Relaxed surfaces of TiReW (P4mm)

Miller indices refer to the conventional cell with roughly a = 3.1 Å, c = 9.4 Å. A slab's termination, or an adsorbate's site, needn't be the most stable one. Unless it was free, the lattice is the bulk crystal's, which may come from another functional.

A (001) slab (4 Re, 4 Ti and 4 W atoms), relaxed in r2SCAN with the first 6 atoms held:
12
Lattice="3.125 0 0 0 3.125 0 0 0 31.9252" pbc="T T F"
Re 1.562 1.562 12.027
W 0 0 13.556
W 1.562 1.562 15.146
Ti 0 0 16.779
Re 1.562 1.562 18.31
Ti 0 0 19.825
Ti 0 0 7.471
Re 1.562 1.562 8.846
Ti 0 0 10.434
Re 1.562 1.562 21.429
W 0 0 22.983
W 1.562 1.562 24.466

A (103) slab (10 Re, 10 Ti and 10 W atoms), relaxed in r2SCAN with the first 6 atoms held:
30
Lattice="3.125 0 0 0 13.2822 0 0 0 23.6588" pbc="T T F"
W 0 2.158 11.801
W 1.562 4.387 11.816
Re 1.562 8.834 11.835
Ti 0 11.01 11.797
Re 1.562 13.254 11.828
Ti 0 6.647 11.861
Ti 0 2.081 7.402
W 1.562 8.772 7.386
Re 1.562 13.257 7.45
Re 1.562 4.406 7.511
W 0 6.641 7.483
Ti 0 11.096 7.464
Re 1.562 2.147 9.608
W 0 4.349 9.58
W 1.562 6.619 9.6
Ti 0 8.879 9.644
Re 1.562 11.051 9.61
Ti 0 13.213 9.604
W 1.562 2.191 14.044
Ti 0 8.795 13.993
Re 1.562 11.057 14.031
W 0 13.25 14.037
Ti 0 4.431 14.057
Re 1.562 6.607 14.056
W 0 10.988 16.139
Re 1.562 4.384 16.215
Ti 0 6.584 16.172
Re 1.562 8.898 16.152
W 1.562 13.216 16.238
Ti 0 2.282 16.263

A (110) slab (10 Re, 10 Ti and 10 W atoms), relaxed in r2SCAN:
30
Lattice="4.4194 0 0 0 9.409 0 0 0 23.5788" pbc="T T F"
Re 2.21 1.49 7.41
Ti 0 3.053 7.403
W 2.21 7.717 7.358
Ti 0 9.388 7.408
Re 2.21 4.656 7.48
W 0 6.154 7.452
Re 0 1.502 9.57
Ti 2.21 3.016 9.588
Re 0 4.629 9.587
W 2.21 6.172 9.582
W 0 7.744 9.56
Ti 2.21 9.376 9.574
Re 2.21 1.498 11.789
Ti 0 3.015 11.789
Re 2.21 4.627 11.789
W 0 6.168 11.789
W 2.21 7.752 11.789
Ti 0 9.377 11.789
Re 0 1.502 14.008
Ti 2.21 3.016 13.991
Re 0 4.629 13.991
W 2.21 6.172 13.997
W 0 7.744 14.019
Ti 2.21 9.376 14.005
Re 2.21 4.656 16.099
W 0 6.154 16.127
Re 2.21 1.49 16.168
Ti 0 3.053 16.176
W 2.21 7.717 16.221
Ti 0 9.388 16.171

A (102) slab (10 Re, 10 Ti and 10 W atoms), relaxed in r2SCAN with the first 12 atoms held:
30
Lattice="3.125 0 0 0 11.2956 0 0 0 27.3007" pbc="T T F"
Re 1.562 2.992 11.248
Ti 0 0.786 11.658
Re 1.562 9.955 12.122
Ti 0 7.816 12.576
W 1.562 5.591 12.974
W 0 3.402 13.396
Re 1.562 1.263 13.851
Ti 0 10.352 14.261
Re 1.562 8.226 14.725
Ti 0 6.086 15.179
W 1.562 3.862 15.577
W 0 1.673 15.999
Ti 0 11.154 7.521
W 1.562 8.998 7.798
W 0 6.938 8.273
Re 1.562 4.797 8.732
Ti 0 2.591 9.054
Re 1.562 0.403 9.465
Ti 0 9.556 10.002
W 1.562 7.344 10.372
W 0 5.142 10.805
Re 1.562 10.864 16.483
Ti 0 8.631 16.846
Re 1.562 6.49 17.364
Ti 0 4.344 17.682
W 1.562 2.168 18.348
W 0 11.183 18.574
Re 1.562 9.129 18.962
Ti 0 6.885 19.376
Re 1.562 4.396 19.625

A (203) slab (32 Re, 32 Ti and 32 W atoms), relaxed in r2SCAN with the first 30 atoms held:
96
Lattice="3.125 0 0 0 42.0478 0 0 0 25.9284" pbc="T T F"
Ti 0 7.005 11.604
W 0 13.935 11.566
Ti 0 20.939 11.564
Ti 0 28.029 11.604
W 0 34.959 11.566
Ti 0 41.963 11.564
W 1.562 4.847 12.275
Re 1.562 11.869 12.282
Re 1.562 18.887 12.287
W 1.562 25.87 12.275
Re 1.562 32.893 12.282
Re 1.562 39.911 12.287
W 0 2.727 12.964
Ti 0 9.731 12.962
Ti 0 16.82 13.003
W 0 23.751 12.964
Ti 0 30.755 12.962
Ti 0 37.844 13.003
Re 1.562 0.661 13.68
Re 1.562 7.678 13.685
W 1.562 14.662 13.673
Re 1.562 21.685 13.68
Re 1.562 28.702 13.685
W 1.562 35.686 13.673
Ti 0 5.611 14.401
W 0 12.542 14.363
Ti 0 19.546 14.361
Ti 0 26.635 14.401
W 0 33.566 14.363
Ti 0 40.57 14.361
W 0 5.491 7.599
Ti 0 19.51 7.566
Ti 0 40.504 7.584
W 1.562 17.385 8.103
W 1.562 38.379 8.103
Re 1.562 3.552 8.173
Re 1.562 10.9 8.329
Re 1.562 24.746 8.292
Re 1.562 31.882 8.349
Ti 0 1.372 8.737
Ti 0 8.615 8.766
W 0 15.38 8.811
Ti 0 22.441 8.774
Ti 0 29.52 8.818
W 0 36.376 8.816
W 1.562 27.212 9.339
W 1.562 6.328 9.431
Re 1.562 13.231 9.429
Re 1.562 20.306 9.416
Re 1.562 34.238 9.432
Re 1.562 41.275 9.438
W 0 4.126 10.221
Ti 0 18.211 10.229
W 0 25.171 10.227
Ti 0 39.215 10.23
Ti 0 11.166 10.273
Ti 0 32.161 10.27
Re 1.562 9.099 10.819
Re 1.562 30.084 10.841
Re 1.562 2.031 10.855
W 1.562 16.034 10.851
Re 1.562 23.069 10.863
W 1.562 37.047 10.855
W 1.562 3.438 15.124
Re 1.562 10.514 15.088
Re 1.562 17.481 15.139
W 1.562 24.467 15.124
Re 1.562 31.546 15.088
Re 1.562 38.522 15.133
W 0 1.311 15.71
Ti 0 8.335 15.713
Ti 0 15.4 15.699
W 0 22.368 15.729
Ti 0 29.376 15.712
Ti 0 36.446 15.701
Re 1.562 6.242 16.55
Re 1.562 20.254 16.489
Re 1.562 27.318 16.529
Re 1.562 41.35 16.535
W 1.562 13.326 16.632
W 1.562 34.368 16.632
W 0 11.102 17.125
Ti 0 18.054 17.129
W 0 32.153 17.122
Ti 0 39.133 17.126
Ti 0 4.077 17.229
Ti 0 25.171 17.226
Re 1.562 15.67 17.637
Re 1.562 36.725 17.632
W 1.562 1.656 17.715
Re 1.562 9.115 17.747
Re 1.562 30.167 17.756
W 1.562 22.964 17.935
Ti 0 7.054 18.373
W 0 21.05 18.395
Ti 0 28.116 18.368
